Relaxed structures from a DFT study of Ir(C2H4)2(acac) adsorbed on Ir(211) precovered with 4.4 Al per nm²

They can include metastable forms and reference structures, such as a clean host or a free molecule. Learned potentials proposed many of the starting structures, and made any amorphous part.

A slab (Al8C9H15Ir121O2), relaxed in rev-vdW-DF2 with the first 60 atoms held:
155
Lattice="13.643 0 0 -2.7286 13.3674 0 0 0 27.5" pbc="T T F"
Ir 6.822 0 6
Ir -0.273 1.337 6
Ir 6.276 2.674 6
Ir -0.819 4.01 6
Ir 5.73 5.347 6
Ir -1.364 6.684 6
Ir 5.184 8.02 6
Ir -1.91 9.357 6
Ir 4.639 10.694 6
Ir -2.456 12.031 6
Ir 2.183 0.446 6.788
Ir 8.732 1.782 6.788
Ir 1.637 3.119 6.788
Ir 8.186 4.456 6.788
Ir 1.091 5.792 6.788
Ir 7.64 7.129 6.788
Ir 0.546 8.466 6.788
Ir 7.094 9.803 6.788
Ir 0 11.139 6.788
Ir 6.549 12.476 6.788
Ir 11.187 0.891 7.575
Ir 4.093 2.228 7.575
Ir 10.642 3.565 7.575
Ir 3.547 4.901 7.575
Ir 10.096 6.238 7.575
Ir 3.002 7.575 7.575
Ir 9.55 8.912 7.575
Ir 2.456 10.248 7.575
Ir 9.004 11.585 7.575
Ir 1.91 12.922 7.575
Ir 0 0 8.363
Ir 6.549 1.337 8.363
Ir -0.546 2.674 8.363
Ir 6.003 4.01 8.363
Ir -1.091 5.347 8.363
Ir 5.457 6.684 8.363
Ir -1.637 8.02 8.363
Ir 4.912 9.357 8.363
Ir -2.183 10.694 8.363
Ir 4.366 12.031 8.363
Ir 9.004 0.446 9.151
Ir 1.91 1.782 9.151
Ir 8.459 3.119 9.151
Ir 1.364 4.456 9.151
Ir 7.913 5.792 9.151
Ir 0.819 7.129 9.151
Ir 7.367 8.466 9.151
Ir 0.273 9.803 9.151
Ir 6.822 11.139 9.151
Ir -0.273 12.476 9.151
Ir 4.366 0.891 9.938
Ir 10.914 2.228 9.938
Ir 3.82 3.565 9.938
Ir 10.369 4.901 9.938
Ir 3.274 6.238 9.938
Ir 9.823 7.575 9.938
Ir 2.729 8.912 9.938
Ir 9.277 10.248 9.938
Ir 2.183 11.585 9.938
Ir 8.732 12.922 9.938
Ir 13.361 1.322 10.678
Ir 6.261 2.678 10.666
Ir 12.812 3.996 10.681
Ir 5.715 5.361 10.684
Ir 12.261 6.692 10.68
Ir 5.166 8.018 10.665
Ir 11.71 9.367 10.682
Ir 4.625 10.671 10.683
Ir 11.164 12.028 10.678
Ir 4.071 13.354 10.679
Ir 2.154 0.445 11.495
Ir 8.701 1.781 11.512
Ir 1.607 3.121 11.511
Ir 8.16 4.453 11.517
Ir 1.052 5.785 11.522
Ir 7.614 7.11 11.489
Ir 0.51 8.454 11.506
Ir 7.059 9.794 11.494
Ir -0.031 11.128 11.494
Ir 6.51 12.492 11.485
Ir 11.183 0.899 12.255
Ir 4.09 2.234 12.27
Ir 10.634 3.563 12.277
Ir 3.539 4.899 12.262
Ir 10.085 6.237 12.286
Ir 2.998 7.565 12.258
Ir 9.535 8.907 12.276
Ir 2.452 10.248 12.261
Ir 8.994 11.586 12.259
Ir 1.911 12.921 12.28
Ir 6.546 1.345 13.032
Ir 12.534 5.337 13.04
Ir -0.538 2.647 13.065
Ir 6.008 4.023 13.051
Ir 5.445 6.719 13.067
Ir 11.992 8.046 13.051
Ir 4.879 9.319 13.066
Ir 11.449 10.725 13.076
Ir 4.369 12.004 13.053
Ir -2.719 13.339 13.081
Ir -0.25 12.473 13.821
Ir 8.967 0.433 13.922
Ir 1.892 1.762 13.879
Ir 8.444 3.111 13.932
Ir 1.331 4.442 13.944
Ir 7.886 5.819 13.911
Ir 0.735 7.114 13.949
Ir 7.349 8.462 13.867
Ir 0.237 9.807 13.892
Ir 6.771 11.136 13.856
Ir 3.176 6.241 14.535
Ir 2.62 8.868 14.521
Ir 9.167 10.253 14.526
Ir 8.631 12.894 14.498
Ir 4.356 0.89 14.588
Ir 10.915 2.183 14.601
Ir 3.79 3.567 14.583
Ir 10.347 4.899 14.598
Ir 9.833 7.62 14.611
Ir 2.179 11.554 14.597
Al 6.152 2.679 15.217
Al 12.693 3.934 15.213
Al 5.516 5.445 15.195
Al 12.13 6.703 15.222
Al 3.955 13.312 15.196
Al 13.256 0.968 15.331
Al 11.496 9.665 15.332
Al 4.469 10.398 15.327
Ir 6.761 9.782 16.091
H 7.391 7.154 16.673
O 0.332 0.196 16.799
O -1.804 10.659 16.804
H 6.157 12.404 16.893
H 2.297 2.051 17.025
H 0.731 9.724 17.045
H 5.02 7.89 17.091
C 7.188 8.026 17.301
C 6.194 11.449 17.427
C 1.399 0.205 17.531
C 5.853 8.451 17.532
C -0.822 11.071 17.537
H 8.376 11.447 17.467
C 7.469 10.907 17.756
C 1.923 1.544 17.938
C -0.638 12.412 17.917
H 7.973 8.239 18.032
C 0.184 10.046 17.954
H 5.344 11.252 18.087
H 1.107 2.164 18.339
H -0.327 9.157 18.355
H 5.601 8.962 18.468
H 0.228 12.589 18.554
H 2.741 1.482 18.665
H 7.573 10.297 18.66
H 0.907 10.426 18.684

A slab (Al8C9H15Ir121O2), relaxed in rev-vdW-DF2 with the first 60 atoms held:
155
Lattice="13.643 0 0 -2.7286 13.3674 0 0 0 27.5" pbc="T T F"
Ir 6.822 0 6
Ir -0.273 1.337 6
Ir 6.276 2.674 6
Ir -0.819 4.01 6
Ir 5.73 5.347 6
Ir -1.364 6.684 6
Ir 5.184 8.02 6
Ir -1.91 9.357 6
Ir 4.639 10.694 6
Ir -2.456 12.031 6
Ir 2.183 0.446 6.788
Ir 8.732 1.782 6.788
Ir 1.637 3.119 6.788
Ir 8.186 4.456 6.788
Ir 1.091 5.792 6.788
Ir 7.64 7.129 6.788
Ir 0.546 8.466 6.788
Ir 7.094 9.803 6.788
Ir 0 11.139 6.788
Ir 6.549 12.476 6.788
Ir 11.187 0.891 7.575
Ir 4.093 2.228 7.575
Ir 10.642 3.565 7.575
Ir 3.547 4.901 7.575
Ir 10.096 6.238 7.575
Ir 3.002 7.575 7.575
Ir 9.55 8.912 7.575
Ir 2.456 10.248 7.575
Ir 9.004 11.585 7.575
Ir 1.91 12.922 7.575
Ir 0 0 8.363
Ir 6.549 1.337 8.363
Ir -0.546 2.674 8.363
Ir 6.003 4.01 8.363
Ir -1.091 5.347 8.363
Ir 5.457 6.684 8.363
Ir -1.637 8.02 8.363
Ir 4.912 9.357 8.363
Ir -2.183 10.694 8.363
Ir 4.366 12.031 8.363
Ir 9.004 0.446 9.151
Ir 1.91 1.782 9.151
Ir 8.459 3.119 9.151
Ir 1.364 4.456 9.151
Ir 7.913 5.792 9.151
Ir 0.819 7.129 9.151
Ir 7.367 8.466 9.151
Ir 0.273 9.803 9.151
Ir 6.822 11.139 9.151
Ir -0.273 12.476 9.151
Ir 4.366 0.891 9.938
Ir 10.914 2.228 9.938
Ir 3.82 3.565 9.938
Ir 10.369 4.901 9.938
Ir 3.274 6.238 9.938
Ir 9.823 7.575 9.938
Ir 2.729 8.912 9.938
Ir 9.277 10.248 9.938
Ir 2.183 11.585 9.938
Ir 8.732 12.922 9.938
Ir 13.364 1.318 10.68
Ir 6.259 2.683 10.684
Ir 12.81 4.01 10.676
Ir 5.714 5.357 10.678
Ir 12.261 6.679 10.663
Ir 5.159 8.017 10.678
Ir 11.705 9.369 10.685
Ir 4.622 10.676 10.68
Ir 11.169 12.024 10.671
Ir 4.076 13.354 10.683
Ir 2.157 0.448 11.499
Ir 8.7 1.778 11.526
Ir 1.609 3.114 11.514
Ir 8.159 4.444 11.51
Ir 1.054 5.773 11.504
Ir 7.607 7.117 11.492
Ir 0.508 8.457 11.493
Ir 7.057 9.804 11.489
Ir -0.031 11.143 11.477
Ir 6.515 12.475 11.506
Ir 11.18 0.892 12.261
Ir 4.084 2.233 12.279
Ir 10.633 3.557 12.277
Ir 3.543 4.896 12.257
Ir 10.09 6.228 12.269
Ir 2.989 7.572 12.266
Ir 9.542 8.915 12.265
Ir 2.434 10.247 12.275
Ir 9.01 11.593 12.262
Ir 1.915 12.923 12.287
Ir 6.549 1.341 13.047
Ir 13.094 2.651 13.039
Ir 12.537 5.351 13.049
Ir 11.971 8.023 13.012
Ir 4.37 12.007 13.047
Ir 6.004 4.036 13.072
Ir 5.444 6.709 13.079
Ir 4.899 9.321 13.075
Ir -2.18 10.726 13.1
Ir -2.714 13.333 13.071
Ir 7.371 8.476 13.817
Ir -0.24 12.47 13.816
Ir 8.979 0.419 13.943
Ir 1.89 1.768 13.927
Ir 8.435 3.124 13.937
Ir 1.316 4.442 13.933
Ir 7.886 5.801 13.881
Ir 0.745 7.126 13.916
Ir 0.236 9.826 13.877
Ir 6.77 11.11 13.891
Ir 3.151 6.22 14.503
Ir 2.605 8.873 14.536
Ir 9.209 10.244 14.538
Ir 8.662 12.876 14.537
Ir 4.359 0.891 14.595
Ir 10.886 2.196 14.587
Ir 3.802 3.603 14.599
Ir 10.351 4.914 14.611
Ir 9.779 7.583 14.56
Ir 2.229 11.565 14.61
Al 13.239 1.149 15.207
Al 6.134 2.697 15.217
Al 12.677 3.931 15.191
Al 3.993 13.3 15.22
Al 5.46 5.64 15.33
Al 12.098 6.737 15.291
Al 11.535 9.399 15.252
Al 4.538 10.316 15.334
Ir 0.164 8.492 16.135
O 5.831 6.623 16.799
O 5.247 9.526 16.803
H 0.336 11.183 16.84
H 0.25 5.736 16.958
H 8.367 5.68 17.034
H 7.245 11.358 17.023
H 2.21 7.161 17.329
C 0.383 10.253 17.411
C 0.092 6.692 17.473
C 6.816 7.028 17.533
C 6.315 9.53 17.532
H -1.778 10.113 17.587
C 1.242 7.488 17.718
C -0.824 9.597 17.774
C 7.818 5.997 17.944
C 7.003 8.367 17.917
C 6.851 10.866 17.935
H 1.279 10.146 18.026
H -0.738 6.701 18.185
H 7.304 5.107 18.338
H 6.037 11.502 18.316
H 1.292 8.095 18.626
H 7.87 8.54 18.554
H 8.54 6.371 18.678
H -0.871 8.959 18.662
H 7.657 10.8 18.675
